Relaxed structures: Fm-3m ThN(111) on P-4m2 Ga2AsP(100) [zincblende (110)]

11 cells of ThN(111) on 6 of Ga2AsP(100), with [2-31] along [021]; the film is strained by +4.6% and −1.6% in the plane and −1.5% along its normal. The learned potential PET-MAD placed the film on the substrate, for up to three pairs of terminations. DFT then relaxed up to 6 Å on each side of the interface, with the rest of the substrate held and the rest of the film rigid, and the same atoms of each slab alone.

The interface (36 As, 72 Ga, 44 N, 36 P and 44 Th atoms), relaxed in r2SCAN+rVV10:
232
Lattice="7.8245 5.5611 0 -7.8245 11.1223 0 0 0 48" pbc="T T F"
As 0 0.17 7.106
As -3.912 5.731 7.106
As 0 5.731 7.106
As 3.912 5.731 7.106
As -3.912 11.292 7.106
As 0 11.292 7.106
Ga -1.956 4.547 7.841
Ga 1.956 4.547 7.841
Ga 5.868 4.547 7.841
Ga -5.869 10.109 7.841
Ga -1.956 10.109 7.841
Ga 1.956 10.108 7.841
Ga 0.007 1.435 9.228
Ga -3.906 6.996 9.228
Ga 0.007 6.996 9.228
Ga 3.919 6.996 9.228
Ga -3.906 12.557 9.228
Ga 0.007 12.557 9.228
P -1.951 2.784 9.375
P 1.961 2.784 9.375
P -5.863 8.345 9.375
P -1.951 8.345 9.375
P 1.962 8.345 9.375
P -1.951 13.906 9.375
As 0.004 0.038 11.267
Ga -1.952 4.15 11.325
Ga 1.96 4.15 11.325
As -3.908 5.599 11.267
As 0.004 5.599 11.267
As 3.916 5.599 11.267
Ga -5.864 9.711 11.325
Ga -1.952 9.711 11.325
Ga 1.96 9.711 11.325
As -3.908 11.16 11.267
As 0.004 11.16 11.267
Ga -1.952 15.273 11.325
Ga 0 1.439 13.253
P -1.956 2.781 13.253
P 1.956 2.781 13.253
Ga -3.912 7 13.253
Ga 0 7 13.253
Ga 3.912 7 13.253
P -5.868 8.342 13.253
P -1.956 8.342 13.253
P 1.956 8.342 13.253
Ga -3.912 12.561 13.253
Ga 0 12.561 13.253
P -1.956 13.903 13.253
As 0 0 15.209
Ga -1.956 4.122 15.209
Ga 1.956 4.122 15.209
As -3.912 5.561 15.209
As 0 5.561 15.209
As 3.912 5.561 15.209
Ga -5.868 9.683 15.209
Ga -1.956 9.683 15.209
Ga 1.956 9.683 15.209
As -3.912 11.122 15.209
As 0 11.122 15.209
Ga -1.956 15.244 15.209
Ga 0 1.439 17.165
P -1.956 2.781 17.165
P 1.956 2.781 17.165
Ga -3.912 7 17.165
Ga 0 7 17.165
Ga 3.912 7 17.165
P -5.868 8.342 17.165
P -1.956 8.342 17.165
P 1.956 8.342 17.165
Ga -3.912 12.561 17.165
Ga 0 12.561 17.165
P -1.956 13.903 17.165
As 0 0 19.121
Ga -1.956 4.122 19.121
Ga 1.956 4.122 19.121
As -3.912 5.561 19.121
As 0 5.561 19.121
As 3.912 5.561 19.121
Ga -5.868 9.683 19.121
Ga -1.956 9.683 19.121
Ga 1.956 9.683 19.121
As -3.912 11.122 19.121
As 0 11.122 19.121
Ga -1.956 15.244 19.121
Ga 0 1.439 21.077
P -1.956 2.781 21.077
P 1.956 2.781 21.077
Ga -3.912 7 21.077
Ga 0 7 21.077
Ga 3.912 7 21.077
P -5.868 8.342 21.077
P -1.956 8.342 21.077
P 1.956 8.342 21.077
Ga -3.912 12.561 21.077
Ga 0 12.561 21.077
P -1.956 13.903 21.077
As 0 0 23.033
Ga -1.956 4.122 23.033
Ga 1.956 4.122 23.033
As -3.912 5.561 23.033
As 0 5.561 23.033
As 3.912 5.561 23.033
Ga -5.868 9.683 23.033
Ga -1.956 9.683 23.033
Ga 1.956 9.683 23.033
As -3.912 11.122 23.033
As 0 11.122 23.033
Ga -1.956 15.244 23.033
P -1.933 2.761 24.944
Ga -3.943 7.077 24.923
Ga -0.08 12.59 24.942
Ga 0.026 1.406 25.037
P 1.96 2.783 25.035
Ga 0.086 6.993 24.979
Ga 3.936 6.958 25.041
P -1.91 8.286 24.951
P 2.011 8.357 24.991
Ga -3.93 12.565 24.994
P 1.875 13.89 24.952
P -2.003 13.946 25.055
Ga -1.935 4.328 26.684
As -3.931 10.895 26.779
As -0.057 11.106 26.836
As -3.911 5.702 26.869
Ga -1.921 9.551 26.933
Ga 1.977 9.786 26.877
As 0.126 5.585 26.951
Ga -5.969 9.542 26.98
As -0.018 0.051 27.081
Ga 2.031 4.002 27.101
As 3.916 5.593 27.095
Ga -1.945 15.245 27.106
P -2.085 3.253 28.684
Ga -0.416 1.613 29.003
Ga -3.716 6.908 28.967
Ga 0.277 6.903 29.011
Ga 3.942 7.15 29.036
P -1.867 8.443 29.041
P 1.955 8.736 28.974
Ga -4.491 11.435 28.99
Ga -0.061 12.202 28.954
P 1.95 13.814 29.039
P 2.199 2.5 29.09
P -1.738 14.149 29.234
Th -4.13 9.102 31.247
Th 1.36 4.067 31.338
Th 5.001 5.051 31.304
Th -0.674 10.029 31.336
Th 2.763 11.012 31.332
Th -1.542 6.504 31.4
Th 5.74 8.444 31.4
Th -6.929 11.594 31.398
Th -3.479 12.722 31.37
Th 0.073 13.703 31.41
Th 2.109 7.478 31.49
N -3.664 6.99 32.734
N -0.088 8.015 32.74
N -6.291 9.573 32.746
N -2.767 10.622 32.718
N 0.743 11.602 32.74
N 2.152 2.007 32.776
N -0.742 4.537 32.77
N 2.862 5.502 32.753
N 6.379 6.481 32.793
N 3.519 9.108 32.757
N -2.087 14.168 32.776
Th 0.023 2.492 34.22
Th 3.579 3.541 34.195
Th -2.852 5.004 34.221
Th -2.127 8.562 34.23
Th 1.416 9.552 34.247
Th -4.902 11.089 34.22
Th -1.366 12.11 34.222
Th 2.173 13.117 34.23
Th -0.673 15.664 34.236
Th 0.7 6.034 34.266
Th 4.272 7.032 34.265
N -2.085 3.01 35.776
N 1.445 3.983 35.761
N 5.008 5.01 35.768
N -1.439 6.532 35.779
N 2.161 7.561 35.808
N -4.237 9.069 35.768
N -0.71 10.084 35.773
N 2.849 11.09 35.761
N -7.055 11.618 35.764
N -3.544 12.631 35.761
N 0.015 13.624 35.78
Th 2.156 2.001 37.198
Th -0.689 4.528 37.198
Th 2.867 5.54 37.198
Th 6.424 6.551 37.198
Th -3.535 7.056 37.198
Th 0.022 8.067 37.198
Th 3.579 9.078 37.198
Th -6.38 9.584 37.198
Th -2.823 10.595 37.198
Th 0.733 11.606 37.198
Th -2.112 14.134 37.198
N 0.063 2.512 38.399
N 3.62 3.523 38.399
N -2.782 5.04 38.399
N 0.775 6.051 38.399
N 4.331 7.062 38.399
N -2.071 8.579 38.399
N 1.486 9.59 38.399
N -4.916 11.107 38.399
N -1.359 12.118 38.399
N 2.197 13.129 38.399
N -0.648 15.657 38.399
Th 0.555 0.433 40.29
Th 1.266 3.971 40.29
Th 4.823 4.983 40.29
Th -1.579 6.499 40.29
Th 1.978 7.51 40.29
Th 5.534 8.521 40.29
Th -4.424 9.027 40.29
Th -0.868 10.038 40.29
Th 2.689 11.049 40.29
Th -3.713 12.566 40.29
Th -0.156 13.577 40.29
N 2.047 1.973 40.999
N -0.799 4.501 40.999
N 2.758 5.512 40.999
N 6.315 6.523 40.999
N -3.644 7.029 40.999
N -0.087 8.04 40.999
N 3.469 9.051 40.999
N -6.489 9.556 40.999
N -2.932 10.568 40.999
N 0.624 11.579 40.999
N -2.221 14.106 40.999

The strained slab of Fm-3m ThN(111) alone (44 N and 44 Th atoms), relaxed in r2SCAN+rVV10:
88
Lattice="7.8245 5.5611 0 -7.8245 11.1223 0 0 0 23.04" pbc="T T F"
Th -2.075 3.011 6.688
Th 1.482 4.022 6.686
Th 5.039 5.036 6.69
Th -1.366 6.551 6.69
Th 2.189 7.565 6.689
Th -4.212 9.081 6.689
Th -0.656 10.096 6.685
Th 2.898 11.104 6.685
Th -7.053 11.608 6.684
Th -3.5 12.622 6.684
Th 0.058 13.631 6.687
N 2.095 1.994 8.058
N -0.752 4.522 8.056
N 2.808 5.537 8.053
N 6.361 6.546 8.058
N -3.599 7.055 8.055
N -0.038 8.058 8.055
N 3.514 9.071 8.056
N -6.434 9.577 8.056
N -2.89 10.59 8.057
N 0.673 11.605 8.057
N -2.174 14.13 8.055
Th -0.006 2.51 9.509
Th 3.551 3.521 9.509
Th -2.853 5.039 9.508
Th 0.706 6.048 9.509
Th 4.261 7.06 9.511
Th -2.138 8.576 9.51
Th 1.416 9.588 9.507
Th -4.986 11.106 9.509
Th -1.43 12.116 9.507
Th 2.127 13.126 9.511
Th -0.715 15.655 9.508
N 1.418 4.024 11.063
N 4.976 5.037 11.062
N -1.429 6.553 11.061
N 2.128 7.565 11.062
N 5.685 8.575 11.062
N -4.273 9.081 11.063
N -0.718 10.093 11.062
N 2.838 11.104 11.061
N -7.119 11.609 11.061
N -3.562 12.622 11.061
N -0.004 13.632 11.061
Th 2.127 2.006 12.485
Th -0.718 4.534 12.485
Th 2.838 5.545 12.485
Th 6.395 6.556 12.485
Th -3.564 7.062 12.485
Th -0.007 8.073 12.485
Th 3.55 9.084 12.485
Th -6.409 9.59 12.485
Th -2.852 10.601 12.485
Th 0.704 11.612 12.485
Th -2.141 14.14 12.485
N 0.034 2.518 13.686
N 3.591 3.529 13.686
N -2.811 5.046 13.686
N 0.746 6.057 13.686
N 4.302 7.068 13.686
N -2.1 8.585 13.686
N 1.457 9.596 13.686
N -4.945 11.113 13.686
N -1.388 12.124 13.686
N 2.168 13.135 13.686
N -0.677 15.663 13.686
Th 0.526 0.439 15.577
Th 1.237 3.977 15.577
Th 4.794 4.989 15.577
Th -1.608 6.505 15.577
Th 1.949 7.516 15.577
Th 5.505 8.527 15.577
Th -4.453 9.033 15.577
Th -0.897 10.044 15.577
Th 2.66 11.055 15.577
Th -3.742 12.572 15.577
Th -0.185 13.583 15.577
N 2.018 1.979 16.286
N -0.827 4.507 16.286
N 2.729 5.518 16.286
N 6.286 6.529 16.286
N -3.673 7.035 16.286
N -0.116 8.046 16.286
N 3.44 9.057 16.286
N -6.518 9.562 16.286
N -2.961 10.573 16.286
N 0.595 11.585 16.286
N -2.25 14.112 16.286

The interface (36 As, 72 Ga, 44 N, 36 P and 44 Th atoms), relaxed in r2SCAN+rVV10:
232
Lattice="7.8245 5.5611 0 -7.8245 11.1223 0 0 0 48" pbc="T T F"
P -1.956 2.947 7.125
P 1.956 2.947 7.125
P -5.868 8.508 7.125
P -1.956 8.508 7.125
P 1.956 8.508 7.125
P -1.956 14.069 7.125
Ga -0.001 1.808 7.667
Ga -3.914 7.369 7.667
Ga -0.001 7.369 7.667
Ga 3.911 7.369 7.667
Ga -3.914 12.93 7.667
Ga -0.001 12.93 7.667
Ga -1.951 4.116 9.193
Ga 1.962 4.116 9.193
As 0.005 5.553 9.237
As 3.917 5.553 9.237
Ga -5.863 9.678 9.193
Ga -1.951 9.678 9.193
Ga 1.962 9.678 9.193
As -3.907 11.114 9.237
As 0.005 11.114 9.237
As 3.917 11.114 9.237
Ga -1.951 15.239 9.193
As 0.005 16.675 9.237
Ga 0.002 1.444 11.208
P -1.955 2.796 11.194
P 1.958 2.796 11.194
Ga -3.911 7.005 11.208
Ga 0.002 7.005 11.208
Ga 3.914 7.005 11.208
P -5.867 8.357 11.194
P -1.955 8.357 11.194
P 1.958 8.357 11.194
Ga -3.91 12.566 11.208
Ga 0.002 12.566 11.208
P -1.955 13.918 11.194
As 0 0 13.155
Ga -1.956 4.122 13.155
Ga 1.956 4.122 13.155
As -3.912 5.561 13.155
As 0 5.561 13.155
As 3.912 5.561 13.155
Ga -5.868 9.683 13.155
Ga -1.956 9.683 13.155
Ga 1.956 9.683 13.155
As -3.912 11.122 13.155
As 0 11.122 13.155
Ga -1.956 15.244 13.155
Ga 0 1.439 15.111
P -1.956 2.781 15.111
P 1.956 2.781 15.111
Ga -3.912 7 15.111
Ga 0 7 15.111
Ga 3.912 7 15.111
P -5.868 8.342 15.111
P -1.956 8.342 15.111
P 1.956 8.342 15.111
Ga -3.912 12.561 15.111
Ga 0 12.561 15.111
P -1.956 13.903 15.111
As 0 0 17.067
Ga -1.956 4.122 17.067
Ga 1.956 4.122 17.067
As -3.912 5.561 17.067
As 0 5.561 17.067
As 3.912 5.561 17.067
Ga -5.868 9.683 17.067
Ga -1.956 9.683 17.067
Ga 1.956 9.683 17.067
As -3.912 11.122 17.067
As 0 11.122 17.067
Ga -1.956 15.244 17.067
Ga 0 1.439 19.023
P -1.956 2.781 19.023
P 1.956 2.781 19.023
Ga -3.912 7 19.023
Ga 0 7 19.023
Ga 3.912 7 19.023
P -5.868 8.342 19.023
P -1.956 8.342 19.023
P 1.956 8.342 19.023
Ga -3.912 12.561 19.023
Ga 0 12.561 19.023
P -1.956 13.903 19.023
As 0 0 20.979
Ga -1.956 4.122 20.979
Ga 1.956 4.122 20.979
As -3.912 5.561 20.979
As 0 5.561 20.979
As 3.912 5.561 20.979
Ga -5.868 9.683 20.979
Ga -1.956 9.683 20.979
Ga 1.956 9.683 20.979
As -3.912 11.122 20.979
As 0 11.122 20.979
Ga -1.956 15.244 20.979
Ga 0 1.439 22.935
P -1.956 2.781 22.935
P 1.956 2.781 22.935
Ga -3.912 7 22.935
Ga 0 7 22.935
Ga 3.912 7 22.935
P -5.868 8.342 22.935
P -1.956 8.342 22.935
P 1.956 8.342 22.935
Ga -3.912 12.561 22.935
Ga 0 12.561 22.935
P -1.956 13.903 22.935
Ga 5.78 4.141 24.843
Ga -5.913 9.758 24.818
As -3.862 11.037 24.832
Ga -1.935 4.124 24.911
Ga 1.945 4.114 24.905
As -3.895 5.568 24.889
As 0.019 5.571 24.947
As 7.728 5.55 24.864
Ga -1.853 9.681 24.855
Ga 1.974 9.668 24.921
As 0.051 11.155 24.907
As 3.866 5.617 24.983
P 1.929 2.504 26.658
Ga -3.875 7.229 26.652
P -5.882 8.472 26.749
P -2.035 13.871 26.733
P -1.805 8.368 26.802
Ga -3.885 12.387 26.809
Ga 0.006 12.664 26.815
Ga -0.155 1.342 26.876
P -1.992 2.905 26.95
Ga 0.11 6.906 27.007
Ga 3.922 7.061 27.001
P 1.973 8.426 26.959
As -3.955 6.267 28.802
Ga -5.766 9.567 28.837
Ga -2.175 14.825 28.85
Ga 1.552 2.887 28.873
Ga -2.299 4.353 28.919
Ga -1.659 9.508 28.878
As -3.824 11.119 28.929
As -0.092 16.613 28.944
As 0.398 5.205 28.983
Ga 2.061 9.791 28.965
As -0.01 11.505 28.951
As 4.167 5.888 29.171
Th -6.072 11.667 31.218
Th -1.098 3.001 31.322
Th 2.409 4.134 31.327
Th -0.625 6.607 31.313
Th 2.963 7.608 31.302
Th -3.473 9.03 31.295
Th -2.564 12.61 31.282
Th 0.873 13.55 31.314
Th 5.933 5.101 31.394
Th 0.139 10.018 31.438
Th 3.779 10.933 31.428
N -0.425 1.006 32.684
N 0.167 4.54 32.684
N 3.787 5.587 32.744
N -2.71 7.078 32.722
N 0.869 8.032 32.734
N 4.483 8.969 32.727
N -5.555 9.566 32.699
N -2.06 10.54 32.687
N 1.577 11.621 32.712
N -4.735 13.161 32.67
N -1.176 14.15 32.692
Th 0.953 2.509 34.184
Th 4.512 3.518 34.175
Th -1.93 5.015 34.206
Th 1.617 6.064 34.157
Th 5.202 7.076 34.207
Th -4.794 7.535 34.181
Th -1.263 8.568 34.207
Th 2.315 9.564 34.241
Th -4.064 11.109 34.167
Th -0.521 12.092 34.197
Th 0.233 15.666 34.181
N -1.181 3.028 35.729
N 2.35 4.037 35.712
N 5.882 5.028 35.748
N -0.504 6.535 35.722
N 3.036 7.523 35.727
N -3.391 9.085 35.724
N 3.782 11.113 35.746
N -6.17 11.6 35.719
N -2.649 12.613 35.73
N 0.902 13.635 35.715
N 0.197 10.093 35.759
Th -0.504 0.997 37.155
Th 0.207 4.536 37.155
Th 3.763 5.547 37.155
Th -2.638 7.063 37.155
Th 0.918 8.075 37.155
Th 4.475 9.086 37.155
Th -5.484 9.591 37.155
Th -1.927 10.602 37.155
Th 1.629 11.613 37.155
Th -4.772 13.13 37.155
Th -1.216 14.141 37.155
N 0.959 2.519 38.356
N 4.516 3.53 38.356
N -1.886 5.047 38.356
N 1.671 6.058 38.356
N 5.227 7.069 38.356
N -4.731 7.575 38.356
N -1.175 8.586 38.356
N 2.382 9.597 38.356
N -4.02 11.114 38.356
N -0.463 12.125 38.356
N 0.248 15.664 38.356
Th -1.394 2.968 40.247
Th 2.163 3.979 40.247
Th 5.719 4.99 40.247
Th -0.683 6.506 40.247
Th 2.874 7.518 40.247
Th -3.528 9.034 40.247
Th 0.029 10.045 40.247
Th 3.585 11.056 40.247
Th -6.373 11.562 40.247
Th -2.817 12.573 40.247
Th 0.74 13.584 40.247
N -0.614 0.969 40.957
N 0.098 4.508 40.957
N 3.654 5.519 40.957
N -2.748 7.036 40.957
N 0.809 8.047 40.957
N 4.365 9.058 40.957
N -5.593 9.563 40.957
N -2.036 10.575 40.957
N 1.52 11.586 40.957
N -4.882 13.102 40.957
N -1.325 14.114 40.957

The interface (36 As, 72 Ga, 44 N, 36 P and 44 Th atoms), relaxed in r2SCAN+rVV10:
232
Lattice="7.8245 5.5611 0 -7.8245 11.1223 0 0 0 48" pbc="T T F"
As 0 0.17 7.38
As -3.912 5.731 7.38
As 0 5.731 7.38
As 3.912 5.731 7.38
As -3.912 11.292 7.38
As 0 11.292 7.38
Ga -1.956 4.547 8.115
Ga 1.956 4.547 8.115
Ga 5.868 4.547 8.115
Ga -5.869 10.109 8.115
Ga -1.956 10.109 8.115
Ga 1.956 10.108 8.115
Ga 0.007 1.435 9.502
Ga -3.906 6.996 9.502
Ga 0.007 6.996 9.502
Ga 3.919 6.996 9.502
Ga -3.906 12.557 9.502
Ga 0.007 12.557 9.502
P -1.951 2.784 9.649
P 1.961 2.784 9.649
P -5.863 8.345 9.649
P -1.951 8.345 9.649
P 1.962 8.345 9.649
P -1.951 13.906 9.649
As 0.004 0.038 11.541
As -3.908 5.599 11.541
As 0.004 5.599 11.541
As 3.916 5.599 11.541
As -3.908 11.16 11.541
As 0.004 11.16 11.541
Ga -1.952 4.15 11.599
Ga 1.96 4.15 11.599
Ga -5.864 9.711 11.599
Ga -1.952 9.711 11.599
Ga 1.96 9.711 11.599
Ga -1.952 15.273 11.599
Ga 0 1.439 13.527
P -1.956 2.781 13.527
P 1.956 2.781 13.527
Ga -3.912 7 13.527
Ga 0 7 13.527
Ga 3.912 7 13.527
P -5.868 8.342 13.527
P -1.956 8.342 13.527
P 1.956 8.342 13.527
Ga -3.912 12.561 13.527
Ga 0 12.561 13.527
P -1.956 13.903 13.527
As 0 0 15.483
Ga -1.956 4.122 15.483
Ga 1.956 4.122 15.483
As -3.912 5.561 15.483
As 0 5.561 15.483
As 3.912 5.561 15.483
Ga -5.868 9.683 15.483
Ga -1.956 9.683 15.483
Ga 1.956 9.683 15.483
As -3.912 11.122 15.483
As 0 11.122 15.483
Ga -1.956 15.244 15.483
Ga 0 1.439 17.439
P -1.956 2.781 17.439
P 1.956 2.781 17.439
Ga -3.912 7 17.439
Ga 0 7 17.439
Ga 3.912 7 17.439
P -5.868 8.342 17.439
P -1.956 8.342 17.439
P 1.956 8.342 17.439
Ga -3.912 12.561 17.439
Ga 0 12.561 17.439
P -1.956 13.903 17.439
As 0 0 19.395
Ga -1.956 4.122 19.395
Ga 1.956 4.122 19.395
As -3.912 5.561 19.395
As 0 5.561 19.395
As 3.912 5.561 19.395
Ga -5.868 9.683 19.395
Ga -1.956 9.683 19.395
Ga 1.956 9.683 19.395
As -3.912 11.122 19.395
As 0 11.122 19.395
Ga -1.956 15.244 19.395
Ga 0 1.439 21.351
P -1.956 2.781 21.351
P 1.956 2.781 21.351
Ga -3.912 7 21.351
Ga 0 7 21.351
Ga 3.912 7 21.351
P -5.868 8.342 21.351
P -1.956 8.342 21.351
P 1.956 8.342 21.351
Ga -3.912 12.561 21.351
Ga 0 12.561 21.351
P -1.956 13.903 21.351
As 0 0 23.307
Ga -1.956 4.122 23.307
Ga 1.956 4.122 23.307
As -3.912 5.561 23.307
As 0 5.561 23.307
As 3.912 5.561 23.307
Ga -5.868 9.683 23.307
Ga -1.956 9.683 23.307
Ga 1.956 9.683 23.307
As -3.912 11.122 23.307
As 0 11.122 23.307
Ga -1.956 15.244 23.307
Ga 0.034 1.469 25.239
P 1.903 8.32 25.231
Ga -3.886 12.598 25.249
P 1.989 13.809 25.174
P -1.958 13.951 25.223
P 1.976 2.811 25.276
Ga -3.866 6.931 25.298
Ga -0.038 6.961 25.291
Ga 3.876 7.013 25.275
P -1.961 8.341 25.289
P 5.873 8.307 25.281
Ga -0.038 12.555 25.31
Ga -5.727 9.653 27.009
Ga 5.873 4.259 27.096
Ga 1.817 9.72 27.117
As -7.7 11.048 27.092
Ga 1.976 4.156 27.233
As 3.931 10.924 27.193
As -3.893 11.198 27.212
As -0.049 5.495 27.276
As 3.873 5.649 27.3
Ga -2.006 9.691 27.254
As -0.061 11.192 27.347
Ga -1.908 3.917 27.351
P -5.664 8.457 28.964
P -1.883 14.146 28.984
Ga -4.056 6.758 29.114
Ga -0.267 7.033 29.116
P 1.669 8.591 29.132
Ga -3.67 12.707 29.127
Ga 0.104 13.006 29.086
Ga 0.461 1.044 29.172
P 2.041 2.829 29.23
Ga 3.566 7.203 29.187
P -2.179 8.372 29.232
P 5.971 7.869 29.276
N 1.93 3.622 30.734
N 3.691 11.184 30.786
N -1.547 2.891 30.858
N -0.49 6.218 30.903
N -6.899 11.329 30.877
N -3.323 12.112 30.952
N 3.103 7.05 31.099
N 0.31 12.992 31.101
N 5.408 4.686 31.499
Th 4.186 8.954 31.822
Th -6.044 9.283 31.785
Th -2.262 10.3 31.814
Th 1.526 11.269 31.813
Th -2.61 6.878 31.897
Th 0.915 7.741 31.92
Th -1.717 13.762 31.926
Th -0.057 4.241 31.993
Th 3.372 5.094 32.123
Th 6.8 6.264 32.066
N -3.887 8.759 32.138
N -0.108 9.746 32.087
Th -5.271 12.713 32.063
N -2.321 4.785 33.424
N 0.49 2.156 33.538
N 2.31 9.188 33.514
N -0.188 15.249 33.492
N 3.965 3.05 33.61
N 1.215 5.782 33.553
N 4.791 6.806 33.651
N -4.731 10.939 33.678
N 2.351 12.571 33.733
N -1.192 11.855 33.771
N -1.679 8.124 33.918
Th -3.842 8.763 34.802
Th -0.216 9.782 34.808
Th -1.62 2.682 35.047
Th 2.696 7.216 35.049
Th 3.377 10.767 35.013
Th 0.431 13.3 34.996
Th 1.891 3.677 35.091
Th 5.448 4.694 35.069
Th -0.869 6.191 35.06
Th -6.694 11.269 35.054
Th -3.149 12.294 35.059
N -0.232 4.195 36.459
N 3.325 5.206 36.459
N 6.881 6.217 36.459
N -3.077 6.723 36.459
N 0.48 7.734 36.459
N 4.036 8.745 36.459
N -5.922 9.25 36.459
N -2.366 10.261 36.459
N 1.191 11.273 36.459
N -5.211 12.789 36.459
N -1.654 13.8 36.459
Th 0.496 2.179 37.934
Th 4.053 3.19 37.934
Th -2.349 4.707 37.934
Th 1.207 5.718 37.934
Th 4.764 6.729 37.934
Th -1.638 8.246 37.934
Th 1.919 9.257 37.934
Th -4.483 10.773 37.934
Th -0.927 11.785 37.934
Th 2.63 12.796 37.934
Th -0.215 15.323 37.934
N -1.625 2.69 39.403
N 1.932 3.701 39.403
N 5.488 4.712 39.403
N -0.913 6.228 39.403
N 2.643 7.239 39.403
N -3.759 8.756 39.403
N -0.202 9.767 39.403
N 3.354 10.778 39.403
N -6.604 11.284 39.403
N -3.047 12.295 39.403
N 0.509 13.306 39.403
Th -0.247 4.204 40.728
Th 3.31 5.215 40.728
Th 6.866 6.226 40.728
Th -3.092 6.732 40.728
Th 0.464 7.743 40.728
Th 4.021 8.754 40.728
Th -5.937 9.26 40.728
Th -2.381 10.271 40.728
Th 1.176 11.282 40.728
Th -5.226 12.798 40.728
Th -1.67 13.81 40.728

The strained slab of Fm-3m ThN(111) alone (44 N and 44 Th atoms), relaxed in r2SCAN+rVV10:
88
Lattice="7.8245 5.5611 0 -7.8245 11.1223 0 0 0 23.04" pbc="T T F"
N -1.617 2.667 6.745
N 1.94 3.678 6.745
N 5.496 4.689 6.745
N -0.906 6.206 6.745
N 2.651 7.217 6.745
N -3.751 8.733 6.745
N -0.194 9.745 6.745
N 3.362 10.756 6.745
N -6.596 11.261 6.745
N -3.04 12.272 6.745
N 0.517 13.283 6.745
Th -0.127 4.211 7.407
Th 3.43 5.223 7.407
Th 6.986 6.234 7.407
Th -2.972 6.739 7.407
Th 0.584 7.75 7.407
Th 4.141 8.761 7.407
Th -5.817 9.267 7.407
Th -2.261 10.278 7.407
Th 1.296 11.289 7.407
Th -5.106 12.806 7.407
Th -1.549 13.817 7.407
N 0.408 2.146 9.299
N 3.964 3.157 9.299
N -2.438 4.673 9.299
N 1.119 5.684 9.299
N 4.676 6.696 9.299
N -1.726 8.212 9.299
N 1.83 9.223 9.299
N -4.572 10.74 9.299
N -1.015 11.751 9.299
N 2.542 12.762 9.299
N -0.304 15.29 9.299
Th -1.675 2.661 10.557
Th 1.881 3.672 10.557
Th 5.438 4.684 10.557
Th -0.964 6.2 10.557
Th 2.592 7.211 10.557
Th -3.809 8.728 10.557
Th -0.253 9.739 10.558
Th 3.304 10.75 10.557
Th -6.655 11.256 10.557
Th -3.098 12.267 10.557
Th 0.458 13.278 10.558
N -0.26 4.179 12.012
N 3.297 5.19 12.012
N 6.853 6.201 12.012
N -3.105 6.707 12.012
N 0.451 7.718 12.012
N 4.008 8.729 12.012
N -5.95 9.235 12.012
N -2.394 10.246 12.012
N 1.163 11.257 12.012
N -5.239 12.773 12.012
N -1.683 13.785 12.012
Th 0.468 2.163 13.488
Th 4.024 3.174 13.488
Th -2.377 4.691 13.488
Th 1.179 5.702 13.488
Th 4.736 6.713 13.488
Th -1.666 8.23 13.488
Th 1.89 9.241 13.488
Th -4.511 10.758 13.488
Th -0.955 11.769 13.488
Th 2.602 12.78 13.488
Th -0.244 15.308 13.488
N -1.653 2.674 14.956
N 1.904 3.685 14.956
N 5.46 4.696 14.956
N -0.942 6.213 14.956
N 2.615 7.224 14.956
N -3.787 8.74 14.956
N -0.23 9.752 14.956
N 3.326 10.763 14.956
N -6.632 11.268 14.956
N -3.076 12.279 14.956
N 0.481 13.29 14.956
Th -0.275 4.188 16.282
Th 3.281 5.199 16.282
Th 6.838 6.21 16.282
Th -3.12 6.716 16.282
Th 0.436 7.727 16.282
Th 3.993 8.738 16.282
Th -5.966 9.244 16.282
Th -2.409 10.255 16.282
Th 1.147 11.266 16.282
Th -5.255 12.783 16.282
Th -1.698 13.794 16.282
